Relaxed structures: Cu6Sn5 with Ag on 5 of 12 Cu sites

The cell and atoms relaxed within their starting symmetry. The learned potential PET-MAD chose the sites of any additives.

The crystal (Ag5Cu7Sn10), relaxed in r2SCAN:
{"group": "P-1", "cell": {"a": 6.872, "b": 6.908, "c": 10.185, "alpha": 81.02, "beta": 81.47, "gamma": 65.5}, "sites": [["Ag", "1a", 0, 0, 0], ["Ag", "2i", 0.1961, 0.1996, 0.6047], ["Ag", "2i", 0.3887, 0.4111, 0.1991], ["Cu", "1b", 0, 0, 0.5], ["Cu", "2i", 0.1614, 0.8327, 0.2441], ["Cu", "2i", 0.1874, 0.198, 0.1096], ["Cu", "2i", 0.4226, 0.3743, 0.7046], ["Sn", "2i", 0.0598, 0.381, 0.8604], ["Sn", "2i", 0.1764, 0.7945, 0.7381], ["Sn", "2i", 0.2476, 0.5736, 0.4724], ["Sn", "2i", 0.3562, 0.0394, 0.351], ["Sn", "2i", 0.4625, 0.7868, 0.0412]]}
